Relaxed structures from a DFT study of these cases:
- W on In's site with added H near the interface of amorphous Al2O3 on bixbyite In2O3(001)
- W on In's site near the interface of amorphous Al2O3 on bixbyite In2O3(001)

They can include metastable forms and reference structures, such as a clean host or a free molecule. Learned potentials proposed many of the starting structures, and made any amorphous part.

A periodic cell (Al44In47O138W, charge +1), relaxed in r2SCAN:
230
Lattice="10.1571 0 0 0 10.1571 0 0 0 26.5713" pbc="T T T"
O 6.483 4.02 0.137
O 1.964 4.533 0.277
O 3.877 9.478 0.345
In 2.675 7.773 0.948
In 7.873 2.69 1.119
In 0.078 4.962 1.081
In 7.598 7.753 1.139
In 0.212 9.837 1.066
In 5.291 0.571 1.248
In 2.704 2.788 1.233
In 5.341 5.428 1.25
O 9.307 1.235 2.103
O 1.189 6.434 2.147
O 6.303 9.09 2.144
O 4.198 4.03 2.242
O 3.999 6.786 2.33
O 1.711 9.161 2.418
O 8.736 4.126 2.49
O 6.788 6.331 2.529
O 9.066 8.651 2.477
O 3.655 1.329 2.551
O 6.501 1.731 2.635
O 1.365 3.621 2.684
In 7.815 0.106 3.33
In 2.649 5.233 3.312
In 9.97 2.658 3.683
In 0.467 7.747 3.654
In 5.512 7.741 3.668
In 4.903 2.659 3.767
In 2.657 0.134 3.991
In 7.774 5.201 4.062
O 1.332 1.674 4.838
O 9.097 6.785 4.825
O 3.994 8.694 4.768
O 8.732 1.242 4.885
O 6.428 3.65 4.852
O 3.639 4.114 4.919
O 1.718 6.328 4.89
O 6.784 9.164 4.878
O 1.24 9.082 5.221
O 4.088 1.305 5.29
O 9.184 4.003 5.273
O 6.305 6.408 5.251
In 0.137 0.462 6.226
In 2.666 2.671 6.223
In 7.76 2.659 6.238
In 5.204 4.863 6.247
In 0.142 5.553 6.222
In 2.66 7.742 6.217
In 7.743 7.742 6.221
In 5.214 9.925 6.215
O 6.328 1.308 7.199
O 1.237 4.006 7.213
O 4.088 6.399 7.218
O 9.172 9.084 7.206
O 1.694 1.243 7.59
O 6.774 4.077 7.599
O 8.707 6.319 7.601
O 3.637 9.158 7.557
O 9.088 1.696 7.669
O 4.003 3.62 7.687
O 1.319 6.778 7.658
O 6.407 8.685 7.669
In 7.746 0.118 8.419
In 2.652 5.194 8.425
In 5.539 2.638 8.777
In 0.471 2.66 8.773
In 4.86 7.738 8.763
In 9.934 7.736 8.774
In 2.652 0.111 9.096
In 7.747 5.189 9.125
O 3.994 1.661 9.933
O 1.317 8.697 9.904
O 6.756 1.21 9.959
O 9.084 3.608 9.951
O 1.678 4.081 9.98
O 3.619 6.327 9.958
O 6.393 6.767 9.996
O 8.714 9.162 9.979
O 6.344 4.01 10.35
O 4.078 9.084 10.318
O 1.214 1.299 10.361
O 9.137 6.382 10.397
In 5.165 0.433 11.336
In 2.633 2.615 11.319
In 7.728 2.616 11.297
In 0.101 4.833 11.324
In 5.167 5.522 11.258
In 2.698 7.766 11.3
In 7.738 7.773 11.325
In 0.123 9.915 11.333
O 4.079 3.976 12.141
O 1.284 6.37 12.268
O 6.27 9.006 12.269
O 9.132 1.273 12.368
O 6.371 1.706 12.65
O 1.253 3.594 12.708
O 4.1 6.783 12.693
O 9.109 8.658 12.741
O 1.712 9.136 12.673
O 3.578 1.252 12.818
O 8.608 4.005 12.79
O 6.936 6.149 13.01
In 7.63 0.05 13.444
In 2.678 5.186 13.376
In 4.876 2.691 13.817
In 0.524 7.664 13.823
In 9.938 2.643 13.885
W 8.129 5.408 14.199
In 5.295 7.654 14.201
In 2.502 0.114 14.303
O 3.591 3.995 14.757
O 6.886 8.9 14.908
O 6.848 3.689 14.977
O 8.74 6.95 14.987
O 1.035 1.506 15.098
O 2.013 6.472 15.092
O 4.076 9.106 15.077
O 8.646 1.154 15.184
O 5.771 1.312 15.237
O 9.425 4.378 15.284
O 1.005 9.007 15.412
O 4.991 6.08 15.625
Al 7.232 2.069 15.764
Al 4.731 0.212 16.136
Al 10.129 0.248 16.12
Al 7.948 8.21 16.058
Al 6.083 4.832 16.211
Al 3.372 5.041 16.224
O 3.296 1.206 16.265
O 1.695 4.017 16.436
Al 1.93 2.218 16.722
Al 1.723 7.351 16.664
Al 0.177 4.868 16.756
O 9.107 9.142 16.977
O 4.746 3.974 17.059
O 0.129 6.604 17.168
O 6.987 7.574 17.331
O 7.488 4.931 17.368
O 0.629 1.169 17.529
O 7.337 2.11 17.525
O 2.875 6.179 17.575
O 5.593 9.93 17.579
O 1.496 8.573 17.99
O 9.796 3.993 18.283
Al 8.026 3.516 18.399
Al 7.59 6.346 18.424
Al 9.911 8.176 18.385
O 2.476 2.809 18.467
Al 4.207 3.214 18.536
Al 5.841 8.322 18.596
Al 6.546 0.846 18.706
O 4.139 8.03 18.986
Al 0.783 0.764 19.265
Al 1.124 3.623 19.345
O 5.046 1.84 19.375
Al 3.344 6.248 19.368
O 6.225 6.647 19.428
O 8.917 6.99 19.434
Al 2.604 8.762 19.36
O 4.31 4.607 19.605
O 6.865 9.425 19.566
O 9.784 9.575 19.612
O 6.966 3.959 19.704
O 2.477 0.315 19.757
O 7.737 1.478 20.015
O 0.31 2.245 20.157
O 1.914 4.92 20.227
O 2.073 7.354 20.261
Al 5.95 5.348 20.596
Al 8.263 9.864 20.655
Al 3.955 1.047 20.772
Al 6.505 2.598 20.897
O 4.274 6.289 21.196
Al 8.579 6.811 21.256
Al 3.695 4.279 21.39
O 3.115 2.512 21.494
Al 9.285 2.304 21.564
Al 1.675 6.201 21.629
O 5.561 1.248 21.724
O 7.316 5.709 21.736
O 5.455 3.972 21.759
O 7.917 8.402 21.79
O 3.753 9.52 21.759
O 9.191 0.572 22.008
O 10.065 6.137 21.989
O 7.772 2.98 22.089
Al 4.008 7.745 22.194
O 0.169 3.417 22.503
O 2.506 4.707 22.674
Al 1.852 2.89 22.816
O 2.408 7.388 22.844
O 1.51 1.002 22.939
Al 6.951 4.256 23.082
Al 2.95 0.019 23.195
Al 6.962 8.316 23.337
Al 0.021 0.105 23.396
Al 9.973 4.979 23.399
Al 5.752 1.207 23.471
O 5.238 7.758 23.482
O 0.121 8.598 23.951
O 6.922 10.042 23.973
O 4.129 0.939 24.116
O 6.177 2.754 24.156
O 8.447 4.691 24.163
O 6.134 5.409 24.165
O 7.965 7.395 24.433
Al 1.767 7.727 24.529
O 1.675 3.179 24.601
O 0.868 5.902 24.557
O 2.511 9.371 24.648
O 9.504 1.076 24.778
Al 4.845 6.374 24.891
Al 2.341 4.897 25.165
O 4.125 4.603 25.323
Al 7.505 5.816 25.253
Al 7.941 0.366 25.375
O 3.145 6.824 25.435
Al 9.464 7.79 25.393
Al 0.483 2.271 25.57
Al 5.28 3.276 25.577
Al 3.243 0.485 25.746
O 6.035 6.743 26.293
O 0.892 8.091 26.325
O 8.623 9.161 26.313
O 4.23 2.014 26.435
O 1.603 1.185 26.526
O 6.948 1.176 26.519
O 8.802 6.351 26.541
O 9.597 3.23 26.564

A periodic cell (Al44In47O138W, charge +2, net moment 1 μB), relaxed in r2SCAN:
230
Lattice="10.1571 0 0 0 10.1571 0 0 0 26.5713" pbc="T T T"
O 6.489 4.039 0.126
O 1.965 4.531 0.294
O 3.877 9.484 0.349
In 2.678 7.782 0.956
In 7.874 2.703 1.12
In 0.079 4.972 1.089
In 7.599 7.764 1.146
In 0.211 9.843 1.07
In 2.704 2.789 1.244
In 5.291 0.579 1.25
In 5.346 5.438 1.262
O 9.31 1.248 2.105
O 6.306 9.104 2.147
O 4.202 4.038 2.242
O 1.193 6.445 2.151
O 4.003 6.798 2.341
O 1.715 9.175 2.422
O 8.738 4.138 2.493
O 6.791 6.345 2.535
O 9.069 8.665 2.479
O 3.662 1.34 2.556
O 6.504 1.747 2.634
O 1.371 3.633 2.696
In 7.821 0.125 3.327
In 2.653 5.249 3.311
In 9.972 2.674 3.682
In 0.474 7.766 3.653
In 5.514 7.76 3.668
In 4.913 2.677 3.766
In 2.66 0.154 3.992
In 7.785 5.224 4.063
O 1.339 1.698 4.844
O 9.105 6.808 4.825
O 4.003 8.721 4.772
O 8.737 1.263 4.889
O 6.435 3.675 4.852
O 3.648 4.14 4.921
O 1.728 6.35 4.894
O 6.79 9.19 4.875
O 1.246 9.105 5.226
O 4.095 1.333 5.294
O 9.197 4.027 5.277
O 6.315 6.436 5.254
In 0.146 0.491 6.221
In 2.675 2.701 6.217
In 7.771 2.687 6.23
In 5.213 4.893 6.237
In 0.155 5.58 6.216
In 2.671 7.77 6.21
In 7.752 7.773 6.211
In 5.226 9.956 6.205
O 6.335 1.343 7.202
O 1.249 4.04 7.225
O 4.101 6.43 7.218
O 9.181 9.118 7.204
O 1.703 1.278 7.596
O 6.789 4.109 7.596
O 8.725 6.355 7.593
O 3.647 9.19 7.56
O 9.097 1.732 7.678
O 4.011 3.653 7.688
O 1.337 6.81 7.662
O 6.419 8.727 7.66
In 7.752 0.152 8.408
In 2.673 5.231 8.417
In 4.871 7.776 8.747
In 0.484 2.695 8.763
In 5.554 2.68 8.76
In 9.952 7.779 8.751
In 2.674 0.154 9.087
In 7.761 5.231 9.104
O 4.005 1.717 9.941
O 6.406 6.806 9.939
O 1.326 8.747 9.902
O 6.776 1.256 9.963
O 9.109 3.65 9.969
O 1.704 4.122 9.995
O 3.628 6.358 9.971
O 8.724 9.206 9.977
O 6.359 4.045 10.344
O 4.095 9.132 10.328
O 1.234 1.35 10.368
O 9.184 6.42 10.372
In 5.187 0.506 11.309
In 2.644 2.661 11.325
In 7.744 2.676 11.286
In 0.142 4.878 11.295
In 5.21 5.567 11.257
In 2.695 7.808 11.274
In 7.761 7.779 11.29
In 0.129 9.979 11.307
O 4.098 4.012 12.176
O 6.298 9.088 12.244
O 1.252 6.414 12.326
O 9.164 1.378 12.384
O 6.399 1.774 12.66
O 4.079 6.838 12.676
O 9.12 8.731 12.707
O 1.709 9.169 12.667
O 3.583 1.298 12.844
O 1.277 3.656 12.753
O 8.58 4.17 12.823
O 6.928 6.277 12.774
In 7.691 0.117 13.42
In 2.721 5.254 13.373
In 4.867 2.715 13.828
In 0.486 7.722 13.791
In 9.965 2.705 13.939
In 5.486 7.812 13.898
W 7.848 5.335 14.236
In 2.541 0.077 14.29
O 3.859 4.294 14.814
O 8.799 6.847 14.808
O 7.001 8.93 14.876
O 6.83 3.61 15.026
O 4.156 9.052 14.997
O 1.022 1.401 15.088
O 6.224 6.014 15.147
O 8.661 1.129 15.203
O 5.746 1.296 15.227
O 2.077 6.31 15.202
O 9.319 4.347 15.262
O 1.055 8.891 15.444
Al 7.232 1.98 15.781
Al 7.966 8.072 16
Al 4.742 0.15 16.111
Al 10.115 0.163 16.112
O 3.292 1.149 16.248
O 1.548 3.856 16.338
Al 6.058 4.673 16.307
Al 3.025 4.902 16.278
Al 1.879 2.086 16.744
Al 0.034 4.784 16.744
Al 1.647 7.294 16.675
O 9.105 9.042 16.931
O 4.629 4.067 17.114
O 0.053 6.52 17.139
O 6.997 7.512 17.323
O 7.474 4.833 17.412
O 0.599 1.069 17.542
O 7.26 2.068 17.529
O 2.804 6.093 17.609
O 5.581 9.87 17.561
O 1.44 8.487 18.022
O 9.755 3.909 18.293
O 2.421 2.808 18.428
Al 7.577 6.281 18.436
Al 9.852 8.143 18.403
Al 7.994 3.405 18.477
Al 4.151 3.194 18.579
Al 5.828 8.271 18.594
Al 6.478 0.806 18.714
O 4.108 7.973 18.937
Al 0.739 0.712 19.297
O 4.973 1.787 19.349
Al 1.081 3.597 19.369
Al 3.292 6.195 19.408
O 6.198 6.602 19.414
O 8.895 6.946 19.447
Al 2.588 8.72 19.358
O 6.811 9.401 19.585
O 9.72 9.543 19.611
O 2.442 0.277 19.748
O 6.906 3.933 19.725
O 4.258 4.563 19.66
O 7.696 1.48 19.976
O 0.288 2.208 20.176
O 1.844 4.925 20.207
O 2.082 7.341 20.304
Al 5.931 5.344 20.63
Al 8.217 9.846 20.67
Al 3.936 1.013 20.784
Al 6.503 2.587 20.931
O 4.282 6.275 21.212
Al 8.57 6.796 21.282
Al 3.714 4.241 21.443
O 3.105 2.487 21.5
Al 9.3 2.29 21.616
O 5.555 1.234 21.721
O 7.309 5.69 21.743
Al 1.658 6.18 21.658
O 5.457 3.953 21.797
O 7.892 8.386 21.798
O 3.737 9.509 21.762
O 9.165 0.553 22.009
O 10.051 6.126 22.016
O 7.779 2.966 22.098
Al 3.995 7.73 22.21
O 0.172 3.413 22.524
O 2.494 4.689 22.662
Al 1.848 2.873 22.836
O 1.489 0.987 22.932
O 2.402 7.368 22.867
Al 6.95 4.242 23.109
Al 2.93 0.006 23.202
Al 0.004 0.087 23.405
Al 9.964 4.972 23.43
Al 6.948 8.306 23.358
Al 5.737 1.196 23.48
O 5.225 7.754 23.494
O 0.112 8.584 23.956
O 6.911 10.036 23.98
O 4.109 0.941 24.109
O 6.173 2.743 24.16
O 8.438 4.676 24.183
O 6.129 5.407 24.173
O 7.957 7.383 24.442
O 1.678 3.169 24.613
O 0.871 5.886 24.572
Al 1.76 7.72 24.553
O 2.499 9.368 24.66
O 9.497 1.077 24.776
Al 4.838 6.371 24.903
Al 2.339 4.893 25.189
O 4.118 4.598 25.312
Al 7.492 5.804 25.279
Al 7.932 0.371 25.382
Al 9.452 7.789 25.405
O 3.141 6.822 25.457
Al 0.479 2.267 25.581
Al 5.278 3.279 25.582
Al 3.236 0.488 25.754
O 6.028 6.746 26.299
O 0.884 8.087 26.33
O 8.616 9.166 26.315
O 4.227 2.017 26.435
O 1.598 1.182 26.534
O 6.944 1.19 26.52
O 9.598 3.238 26.567
O 8.797 6.353 26.553

A periodic cell (Al44In47O138W, charge +3), relaxed in r2SCAN:
230
Lattice="10.1571 0 0 0 10.1571 0 0 0 26.5713" pbc="T T T"
O 6.5 4.051 0.117
O 1.971 4.536 0.301
O 3.882 9.491 0.339
In 2.686 7.79 0.952
In 7.878 2.707 1.114
In 0.082 4.977 1.088
In 7.602 7.772 1.145
In 0.217 9.849 1.065
In 5.296 0.582 1.243
In 2.709 2.79 1.238
In 5.352 5.44 1.263
O 9.314 1.251 2.103
O 1.199 6.449 2.148
O 6.309 9.109 2.149
O 4.209 4.039 2.239
O 4.007 6.801 2.341
O 1.72 9.178 2.418
O 8.744 4.139 2.492
O 6.797 6.348 2.537
O 9.074 8.669 2.478
O 3.669 1.341 2.55
O 6.511 1.75 2.631
O 1.381 3.632 2.697
In 7.825 0.127 3.32
In 2.659 5.25 3.301
In 0.479 7.768 3.644
In 9.978 2.673 3.672
In 5.52 7.76 3.661
In 4.92 2.677 3.757
In 2.667 0.153 3.981
In 7.792 5.223 4.055
O 1.344 1.695 4.84
O 9.114 6.807 4.826
O 4.012 8.721 4.772
O 8.743 1.26 4.889
O 6.441 3.674 4.852
O 3.654 4.142 4.919
O 1.736 6.346 4.892
O 6.799 9.19 4.878
O 1.255 9.101 5.223
O 4.102 1.331 5.291
O 9.201 4.024 5.274
O 6.323 6.435 5.255
In 0.153 0.487 6.206
In 2.68 2.698 6.2
In 7.778 2.684 6.218
In 5.222 4.89 6.224
In 0.162 5.576 6.201
In 2.68 7.768 6.196
In 7.759 7.769 6.201
In 5.234 9.953 6.192
O 6.342 1.335 7.199
O 1.251 4.035 7.22
O 4.114 6.426 7.221
O 9.191 9.117 7.204
O 1.708 1.273 7.593
O 6.795 4.1 7.601
O 8.735 6.354 7.6
O 3.66 9.183 7.561
O 9.097 1.732 7.681
O 4.017 3.647 7.683
O 1.349 6.806 7.657
O 6.434 8.718 7.667
In 7.762 0.147 8.391
In 2.68 5.225 8.386
In 0.49 2.684 8.746
In 5.555 2.663 8.739
In 4.881 7.773 8.735
In 9.969 7.781 8.733
In 2.68 0.145 9.074
In 7.771 5.221 9.096
O 4.011 1.704 9.94
O 1.337 8.741 9.905
O 6.778 1.233 9.961
O 9.123 3.646 9.995
O 1.732 4.105 9.975
O 3.617 6.355 9.968
O 6.407 6.792 9.966
O 8.741 9.213 9.979
O 6.367 4.026 10.344
O 4.111 9.121 10.332
O 1.231 1.341 10.367
O 9.194 6.418 10.374
In 0.199 4.892 11.237
In 5.175 5.527 11.199
In 5.194 0.497 11.302
In 2.64 2.639 11.314
In 7.744 2.643 11.265
In 2.714 7.81 11.271
In 7.779 7.794 11.261
In 0.144 9.966 11.31
O 4.083 3.998 12.172
O 1.286 6.413 12.309
O 6.307 9.063 12.257
O 9.166 1.373 12.393
O 6.399 1.76 12.662
O 1.243 3.662 12.735
O 4.152 6.808 12.685
O 9.128 8.707 12.719
O 1.723 9.15 12.677
O 3.566 1.282 12.842
O 7.069 6.213 12.792
O 8.503 4.146 12.886
In 7.702 0.096 13.427
In 2.722 5.245 13.37
In 4.84 2.694 13.821
In 0.505 7.699 13.799
In 9.983 2.68 13.941
In 5.453 7.863 13.914
W 7.809 5.292 14.23
In 2.525 0.075 14.305
O 3.818 4.263 14.812
O 8.738 6.793 14.827
O 7 8.888 14.883
O 6.821 3.624 15.042
O 4.137 9.055 15.028
O 1.008 1.389 15.098
O 8.647 1.114 15.198
O 5.732 1.282 15.205
O 9.297 4.328 15.229
O 6.24 5.957 15.165
O 2.046 6.325 15.169
O 1.032 8.887 15.444
Al 7.217 1.97 15.76
Al 7.947 8.044 16.041
Al 10.102 0.143 16.13
Al 4.726 0.164 16.135
O 3.277 1.159 16.25
O 1.501 3.853 16.33
Al 2.994 4.88 16.279
Al 6.057 4.638 16.379
Al 1.63 7.278 16.677
Al 1.856 2.086 16.759
Al 10.129 4.76 16.765
O 9.088 9.025 16.946
O 4.593 4.063 17.116
O 0.033 6.502 17.128
O 7.497 4.816 17.413
O 6.98 7.478 17.358
O 7.18 2.108 17.48
O 0.583 1.057 17.55
O 2.787 6.091 17.589
O 5.592 9.879 17.568
O 1.429 8.474 18.017
O 9.729 3.874 18.309
O 2.396 2.817 18.423
Al 9.848 8.118 18.417
Al 7.551 6.23 18.493
Al 4.12 3.209 18.593
Al 7.979 3.302 18.583
Al 5.842 8.298 18.63
Al 6.467 0.859 18.697
O 4.11 7.979 18.921
Al 0.744 0.711 19.31
O 4.96 1.81 19.338
Al 2.591 8.723 19.347
Al 1.062 3.601 19.378
Al 3.262 6.194 19.403
O 6.215 6.678 19.489
O 8.896 6.928 19.462
O 6.834 9.491 19.606
O 9.727 9.533 19.621
O 2.449 0.279 19.737
O 6.879 4.058 19.722
O 4.23 4.583 19.661
O 7.723 1.693 19.832
O 0.302 2.201 20.194
O 1.816 4.945 20.189
O 2.075 7.352 20.299
Al 5.915 5.407 20.683
Al 8.253 9.783 20.694
Al 3.95 1.022 20.785
Al 6.492 2.665 20.918
O 4.271 6.292 21.224
Al 8.577 6.776 21.302
Al 3.71 4.249 21.447
O 3.111 2.493 21.498
Al 9.302 2.31 21.619
O 5.593 1.26 21.689
Al 1.656 6.19 21.662
O 5.448 3.979 21.804
O 7.302 5.708 21.793
O 7.903 8.369 21.806
O 3.751 9.526 21.76
O 9.13 0.569 21.991
O 10.056 6.123 22.03
O 7.782 2.998 22.076
Al 3.991 7.746 22.223
O 0.171 3.42 22.53
O 2.483 4.699 22.646
Al 1.847 2.88 22.835
O 1.474 0.992 22.911
O 2.395 7.386 22.865
Al 6.963 4.251 23.13
Al 2.923 0.023 23.193
Al 10.147 0.096 23.398
Al 9.973 4.974 23.448
Al 6.948 8.299 23.372
Al 5.746 1.204 23.459
O 5.226 7.754 23.5
O 0.106 8.597 23.95
O 6.913 10.038 23.97
O 4.111 0.96 24.083
O 6.184 2.747 24.15
O 8.447 4.674 24.2
O 6.134 5.406 24.192
O 7.961 7.379 24.451
O 1.679 3.179 24.609
O 0.878 5.896 24.58
Al 1.762 7.735 24.556
O 2.503 9.383 24.65
O 9.491 1.091 24.763
Al 4.842 6.376 24.912
Al 2.342 4.904 25.2
O 4.118 4.603 25.308
Al 7.497 5.8 25.299
Al 7.931 0.377 25.377
Al 9.454 7.796 25.406
O 3.144 6.832 25.458
Al 0.48 2.273 25.577
Al 5.285 3.287 25.572
Al 3.243 0.499 25.745
O 6.031 6.755 26.308
O 0.89 8.099 26.323
O 8.619 9.175 26.313
O 4.233 2.023 26.424
O 1.601 1.188 26.527
O 6.944 1.197 26.515
O 9.603 3.242 26.568
O 8.804 6.359 26.561

A periodic cell (Al44In47O138W, net moment 1 μB), relaxed in r2SCAN:
230
Lattice="10.1571 0 0 0 10.1571 0 0 0 26.5713" pbc="T T T"
O 6.487 4.028 0.121
O 1.961 4.523 0.265
O 3.879 9.475 0.334
In 2.673 7.773 0.952
In 7.872 2.691 1.118
In 0.082 4.956 1.089
In 7.604 7.752 1.142
In 0.211 9.838 1.068
In 5.289 0.568 1.247
In 2.705 2.787 1.235
In 5.347 5.428 1.255
O 9.305 1.237 2.093
O 1.193 6.436 2.138
O 6.305 9.089 2.135
O 4.201 4.026 2.232
O 4.002 6.785 2.321
O 1.714 9.162 2.406
O 3.655 1.326 2.541
O 8.733 4.127 2.482
O 6.793 6.331 2.523
O 9.07 8.652 2.468
O 6.5 1.733 2.623
O 1.359 3.627 2.674
In 7.814 0.107 3.332
In 2.652 5.234 3.317
In 9.969 2.658 3.686
In 0.466 7.745 3.655
In 5.512 7.742 3.671
In 4.904 2.657 3.768
In 2.657 0.133 3.991
In 7.774 5.2 4.065
O 1.333 1.674 4.829
O 6.428 3.649 4.846
O 9.094 6.785 4.819
O 3.989 8.694 4.761
O 8.732 1.242 4.879
O 3.639 4.112 4.912
O 1.714 6.327 4.884
O 6.782 9.164 4.871
O 6.303 6.407 5.244
O 1.236 9.082 5.212
O 4.089 1.305 5.282
O 9.184 4.001 5.266
In 0.135 0.459 6.227
In 2.664 2.669 6.224
In 7.758 2.659 6.24
In 5.203 4.864 6.248
In 0.139 5.551 6.225
In 2.657 7.743 6.217
In 7.742 7.741 6.222
In 5.212 9.926 6.217
O 6.324 1.308 7.201
O 1.233 4.003 7.21
O 4.085 6.399 7.214
O 9.171 9.081 7.209
O 1.691 1.241 7.586
O 6.771 4.076 7.598
O 8.706 6.315 7.599
O 3.634 9.159 7.553
O 9.084 1.694 7.667
O 3.999 3.619 7.684
O 1.317 6.779 7.656
O 6.406 8.684 7.664
In 7.743 0.115 8.423
In 2.648 5.193 8.423
In 5.534 2.635 8.778
In 0.466 2.658 8.771
In 4.858 7.737 8.761
In 9.931 7.734 8.778
In 2.648 0.108 9.095
In 7.743 5.188 9.125
O 3.99 1.658 9.936
O 1.312 8.695 9.913
O 6.752 1.204 9.967
O 9.08 3.604 9.957
O 1.676 4.08 9.983
O 3.61 6.324 9.96
O 6.389 6.766 9.995
O 8.707 9.16 9.99
O 4.075 9.08 10.32
O 1.208 1.298 10.36
O 6.342 4.005 10.354
O 9.134 6.381 10.404
In 5.164 0.427 11.335
In 2.628 2.61 11.316
In 7.726 2.614 11.3
In 0.102 4.831 11.318
In 5.16 5.519 11.251
In 2.691 7.764 11.3
In 7.729 7.767 11.332
In 0.116 9.918 11.334
O 4.077 3.97 12.143
O 1.266 6.369 12.293
O 6.254 8.998 12.293
O 9.134 1.278 12.383
O 6.372 1.703 12.661
O 1.251 3.594 12.713
O 4.09 6.778 12.695
O 1.706 9.134 12.684
O 3.578 1.249 12.825
O 8.591 4.009 12.81
O 9.104 8.661 12.753
O 6.942 6.18 13.009
In 7.632 0.05 13.446
In 2.679 5.181 13.37
In 4.87 2.691 13.812
In 0.518 7.668 13.828
In 9.943 2.648 13.895
W 8.101 5.393 14.215
In 5.309 7.665 14.175
In 2.511 0.108 14.3
O 3.596 4 14.763
O 6.891 8.913 14.924
O 6.862 3.697 14.992
O 8.751 6.94 14.991
O 1.046 1.494 15.106
O 2.037 6.446 15.122
O 4.085 9.108 15.082
O 8.655 1.152 15.201
O 5.774 1.327 15.252
O 9.438 4.362 15.296
O 1.024 8.985 15.436
O 4.994 6.097 15.627
Al 7.243 2.072 15.768
Al 4.739 0.214 16.137
Al 10.137 0.245 16.124
Al 7.959 8.203 16.053
Al 6.076 4.843 16.212
Al 3.362 5.072 16.211
O 3.306 1.204 16.288
O 1.704 4.014 16.456
Al 1.937 2.215 16.725
Al 1.725 7.366 16.663
Al 0.186 4.871 16.751
O 9.115 9.138 16.98
O 4.744 3.987 17.061
O 0.136 6.606 17.18
O 6.997 7.581 17.336
O 7.485 4.938 17.371
O 0.631 1.168 17.535
O 7.342 2.113 17.532
O 2.88 6.193 17.586
O 5.596 9.933 17.585
O 1.499 8.579 18.003
O 9.796 4 18.287
Al 8.028 3.526 18.393
Al 7.593 6.352 18.424
Al 9.916 8.174 18.385
O 2.479 2.801 18.48
Al 4.207 3.216 18.529
Al 5.845 8.326 18.595
Al 6.551 0.848 18.707
O 4.146 8.036 18.998
Al 0.786 0.762 19.266
Al 1.124 3.624 19.339
O 5.052 1.846 19.377
Al 3.345 6.248 19.368
O 6.227 6.647 19.428
O 8.919 6.992 19.439
Al 2.608 8.763 19.368
O 4.311 4.606 19.606
O 6.868 9.427 19.569
O 9.786 9.573 19.616
O 6.969 3.957 19.704
O 2.48 0.316 19.763
O 7.741 1.475 20.023
O 0.311 2.244 20.156
O 1.913 4.921 20.224
O 2.077 7.355 20.268
Al 5.951 5.346 20.592
Al 8.265 9.862 20.656
Al 3.957 1.049 20.77
Al 6.503 2.596 20.894
O 4.277 6.286 21.198
Al 8.579 6.81 21.257
Al 3.696 4.279 21.387
O 3.117 2.512 21.494
Al 9.28 2.301 21.556
Al 1.675 6.198 21.631
O 5.56 1.246 21.723
O 7.317 5.707 21.732
O 5.456 3.97 21.756
O 7.917 8.4 21.79
O 3.754 9.518 21.757
O 9.191 0.571 22.008
O 10.064 6.134 21.988
O 7.769 2.977 22.088
Al 4.007 7.743 22.193
O 0.166 3.415 22.495
O 2.504 4.706 22.666
Al 1.848 2.888 22.809
O 2.408 7.387 22.844
O 1.511 1 22.93
Al 6.949 4.254 23.081
Al 2.949 0.017 23.19
Al 6.961 8.314 23.337
Al 0.022 0.104 23.395
Al 9.97 4.975 23.397
Al 5.752 1.205 23.47
O 5.238 7.76 23.478
O 0.118 8.596 23.943
O 6.923 10.042 23.968
O 4.129 0.936 24.11
O 6.174 2.755 24.15
O 8.443 4.688 24.159
O 6.133 5.412 24.155
O 7.964 7.39 24.426
O 0.868 5.897 24.548
Al 1.765 7.726 24.532
O 1.671 3.177 24.589
O 2.508 9.371 24.642
O 9.506 1.078 24.772
Al 4.842 6.367 24.89
Al 2.34 4.895 25.159
O 4.123 4.596 25.303
Al 7.499 5.811 25.256
Al 7.943 0.367 25.373
O 3.143 6.819 25.427
Al 9.461 7.787 25.39
Al 0.485 2.273 25.569
Al 5.279 3.275 25.575
Al 3.242 0.486 25.744
O 6.032 6.739 26.283
O 0.893 8.085 26.31
O 8.623 9.161 26.304
O 4.23 2.014 26.426
O 1.606 1.185 26.516
O 6.944 1.182 26.505
O 8.801 6.351 26.534
O 9.593 3.232 26.554
